Relaxed structures from a DFT study of the asymmetric 33.6° grain boundary (-2 -13 5)/(-3 -3 2) (Σ33) in CsCl-type NiAl

They can include metastable forms and reference structures, such as a clean host or a free molecule. Learned potentials proposed many of the starting structures, and made any amorphous part.

A form of the boundary (148 Al and 148 Ni atoms), relaxed in r2SCAN:
296
Lattice="9.498 0 0.003 0 12.1499 -0.0074 2.4016 2.3322 30.7717" pbc="T T T"
Ni 2.594 2.359 0.096
Al 7.337 2.362 0.113
Al 3.025 7.095 0.298
Ni 7.757 7.083 0.286
Ni 3.45 11.811 0.507
Al 8.207 11.816 0.507
Al 3.895 4.383 0.711
Ni 8.636 4.391 0.736
Ni 4.323 9.123 0.933
Al 9.069 9.113 0.903
Al 4.758 1.689 1.121
Ni 9.504 1.689 1.135
Al 0.432 6.423 1.31
Ni 5.181 6.411 1.327
Ni 0.87 11.138 1.532
Al 5.618 11.148 1.523
Al 1.304 3.708 1.736
Ni 6.048 3.727 1.753
Ni 1.728 8.449 1.927
Al 6.477 8.43 1.94
Al 2.168 1.014 2.139
Ni 6.923 1.016 2.163
Ni 2.602 5.739 2.336
Al 7.334 5.745 2.353
Al 3.026 10.466 2.548
Ni 7.785 10.457 2.534
Ni 3.468 3.04 2.75
Al 8.2 3.052 2.754
Al 3.885 7.769 2.937
Ni 8.646 7.778 2.948
Ni 4.333 0.342 3.17
Al 9.074 0.324 3.164
Ni 9.508 5.075 3.335
Al 4.746 5.061 3.382
Ni 5.19 9.805 3.55
Al 0.44 9.787 3.565
Ni 0.853 2.354 3.777
Al 5.617 2.37 3.766
Al 1.285 7.105 3.945
Ni 6.025 7.07 4.009
Ni 1.751 11.812 4.18
Al 6.48 11.796 4.182
Al 2.162 4.361 4.379
Ni 6.876 4.393 4.425
Ni 2.572 9.1 4.596
Al 7.355 9.114 4.565
Al 3.045 1.712 4.758
Ni 7.757 1.692 4.753
Ni 3.406 6.416 4.937
Al 8.199 6.43 4.939
Al 3.91 11.135 5.203
Ni 8.653 11.099 5.21
Ni 4.367 3.69 5.44
Al 9.056 3.698 5.38
Al 4.701 8.442 5.529
Ni 9.509 8.436 5.634
Ni 5.181 1.049 5.804
Al 9.936 1.014 5.803
Ni 0.828 5.761 5.916
Al 5.526 5.849 6.136
Ni 6.033 10.36 6.206
Al 1.316 10.473 6.197
Ni 1.739 2.956 6.424
Al 6.591 2.994 6.503
Ni 7.012 7.8 6.564
Al 2.237 7.688 6.678
Ni 2.646 12.538 6.722
Al 7.401 12.478 6.715
Al 2.995 5.034 6.941
Ni 7.71 5.159 6.886
Ni 3.378 10.035 7.356
Al 8.159 9.975 7.434
Al 3.815 2.363 7.61
Al 9.968 4.415 7.83
Al 9.035 6.975 7.764
Ni 5.261 4.254 7.925
Al 5.084 11.866 7.858
Ni 9.787 11.881 7.87
Al 5.364 8.662 8.015
Ni 0.789 9.012 8.023
Al 8.822 2.001 8.279
Ni 4.142 6.509 8.351
Ni 1.586 2.075 8.953
Ni 7.767 4.026 9.012
Al 2.79 12.134 9.024
Ni 2.832 4.167 9.112
Al 6.445 6.174 9.112
Ni 1.54 6.337 9.085
Ni 7.609 8.349 9.099
Al 2.923 8.399 9.146
Ni 7.527 12.235 9.085
Al 6.245 2.203 9.408
Ni 1.602 10.315 9.822
Al 6.37 10.295 9.795
Al 9.832 8.226 10.237
Ni 5.078 12.359 10.246
Al 9.815 12.356 10.221
Al 9.988 4.12 10.284
Ni 5.123 4.258 10.284
Ni 5.13 8.165 10.315
Ni 8.558 6.179 10.481
Al 3.669 2.257 10.603
Al 3.68 6.167 10.687
Ni 8.487 2.171 10.772
Ni 8.587 10.292 10.767
Al 3.824 10.278 10.857
Al 7.27 4.225 11.358
Ni 2.54 12.294 11.425
Al 7.305 8.215 11.451
Ni 2.512 8.28 11.521
Al 7.233 12.3 11.482
Ni 2.525 4.199 11.586
Ni 5.903 2.184 11.929
Al 1.178 6.229 11.921
Ni 5.952 6.227 11.937
Al 1.202 2.151 11.987
Ni 5.932 10.245 12.128
Al 1.202 10.3 12.119
Al 4.671 4.21 12.636
Ni 9.418 4.183 12.616
Ni 9.393 12.328 12.644
Al 4.663 8.219 12.695
Ni 9.45 8.257 12.674
Al 4.667 12.301 12.661
Ni 3.358 2.154 13.168
Al 8.084 2.176 13.229
Ni 3.316 6.221 13.219
Al 8.123 6.217 13.156
Ni 3.375 10.266 13.328
Al 8.126 10.275 13.258
Ni 6.821 4.213 13.776
Al 2.049 4.179 13.878
Al 2.072 8.245 13.916
Ni 6.845 8.23 13.86
Al 2.072 12.307 13.865
Ni 6.812 12.288 13.903
Al 5.521 2.183 14.429
Al 5.522 6.221 14.435
Ni 10.247 6.217 14.421
Ni 10.248 2.156 14.483
Al 5.531 10.253 14.543
Ni 10.286 10.283 14.518
Ni 4.215 4.209 15.048
Al 8.954 4.192 15.034
Ni 4.223 8.216 15.12
Al 8.99 8.249 15.094
Ni 4.239 12.312 15.074
Al 8.97 12.293 15.107
Al 2.94 2.171 15.666
Ni 7.67 2.151 15.698
Al 2.919 6.214 15.678
Ni 7.687 6.247 15.652
Al 2.955 10.271 15.738
Ni 7.695 10.254 15.724
Al 6.378 4.21 16.23
Ni 1.623 4.18 16.255
Al 6.387 8.242 16.337
Ni 1.661 12.307 16.289
Al 6.388 12.28 16.343
Ni 1.662 8.247 16.351
Ni 5.097 2.176 16.869
Al 9.838 2.156 16.907
Ni 5.064 6.233 16.912
Al 9.837 6.218 16.856
Al 9.86 10.284 16.894
Ni 5.088 10.25 16.997
Ni 8.534 4.197 17.444
Al 3.783 4.189 17.515
Al 3.825 12.287 17.543
Al 3.786 8.247 17.617
Ni 8.593 8.243 17.553
Ni 8.552 12.309 17.604
Ni 2.517 2.135 18.128
Al 7.242 2.162 18.111
Ni 2.459 6.206 18.098
Al 7.247 6.244 18.077
Al 7.238 10.253 18.136
Ni 2.491 10.281 18.157
Ni 5.977 4.218 18.644
Al 10.708 4.163 18.653
Ni 5.958 8.236 18.836
Ni 6.006 12.279 18.844
Al 10.707 12.312 18.785
Al 10.731 8.234 18.851
Ni 9.384 10.264 19.186
Al 4.677 2.163 19.291
Ni 9.369 2.169 19.347
Al 4.605 6.249 19.321
Ni 9.398 6.184 19.251
Al 4.639 10.239 19.414
Al 8.085 4.185 19.915
Ni 3.322 4.171 20.005
Ni 3.422 12.292 20.001
Al 8.229 8.297 20.085
Al 8.24 12.206 20.17
Ni 3.351 8.284 20.291
Ni 6.831 2.105 20.526
Al 2.077 6.238 20.535
Ni 6.78 6.299 20.457
Ni 6.786 10.206 20.488
Al 1.922 10.343 20.488
Al 2.095 2.108 20.552
Ni 10.307 4.149 20.951
Al 5.539 4.168 20.978
Al 5.665 12.261 21.364
Al 8.987 6.064 21.627
Ni 4.382 2.228 21.687
Al 9.119 2.329 21.749
Ni 4.301 6.114 21.673
Ni 10.369 8.126 21.687
Al 5.465 8.289 21.661
Ni 9.077 10.296 21.661
Ni 4.142 10.438 21.76
Ni 10.323 12.388 21.82
Ni 7.768 7.954 22.422
Al 3.087 12.463 22.493
Ni 11.12 5.452 22.749
Al 6.545 5.802 22.757
Ni 6.648 10.209 22.848
Ni 2.123 2.582 22.902
Al 6.825 2.597 22.915
Al 1.941 10.048 22.943
Al 2.875 7.489 23.009
Al 8.095 12.1 23.162
Al 3.75 4.488 23.338
Ni 8.531 4.428 23.416
Al 8.914 9.429 23.832
Ni 4.199 9.304 23.886
Ni 9.263 1.925 24.051
Al 4.509 1.986 24.057
Al 9.672 6.775 24.094
Ni 4.897 6.664 24.208
Al 5.319 11.47 24.269
Ni 10.17 11.507 24.349
Al 10.593 3.99 24.575
Ni 5.877 4.103 24.567
Al 6.383 8.615 24.636
Ni 11.081 8.702 24.856
Al 1.973 13.449 24.969
Ni 6.728 13.415 24.968
Ni 2.401 6.027 25.138
Al 7.209 6.021 25.243
Ni 7.543 10.773 25.333
Al 2.853 10.766 25.393
Al 7.999 3.328 25.569
Ni 3.256 3.364 25.563
Al 3.71 8.034 25.833
Ni 8.504 8.047 25.835
Ni 4.153 12.771 26.019
Al 8.865 12.751 26.015
Al 4.554 5.349 26.207
Ni 9.337 5.363 26.176
Ni 5.034 10.07 26.347
Al 9.747 10.102 26.393
Al 5.429 2.668 26.59
Ni 10.158 2.651 26.592
Ni 5.885 7.393 26.764
Al 10.624 7.358 26.827
Al 6.292 12.093 27.007
Ni 11.056 12.11 26.995
Ni 6.719 4.658 27.223
Al 11.469 4.676 27.207
Ni 2.401 9.388 27.437
Al 7.163 9.403 27.39
Al 2.836 14.139 27.608
Ni 7.577 14.121 27.603
Ni 3.263 6.685 27.825
Al 8.024 6.694 27.836
Al 3.709 11.411 28.018
Ni 8.442 11.423 28.022
Ni 4.124 4.007 28.239
Al 8.883 3.998 28.224
Al 4.575 8.718 28.42
Ni 9.308 8.725 28.436
Ni 4.987 13.447 28.609
Al 9.742 13.449 28.634
Al 5.432 6.033 28.832
Ni 10.181 6.014 28.845
Ni 5.861 10.736 29.02
Al 10.605 10.755 29.037
Al 6.291 3.316 29.25
Ni 11.04 3.325 29.24
Ni 6.728 8.052 29.446
Al 11.477 8.041 29.462
Ni 2.405 12.775 29.637
Al 7.152 12.774 29.651
Ni 7.587 5.34 29.84
Al 2.84 5.351 29.87
Ni 3.273 10.073 30.037
Al 8.015 10.08 30.061
Al 3.702 2.647 30.265
Ni 8.459 2.652 30.265
Ni 4.152 7.38 30.486
Al 8.885 7.368 30.474
Al 4.572 12.102 30.66
Ni 9.316 12.104 30.676
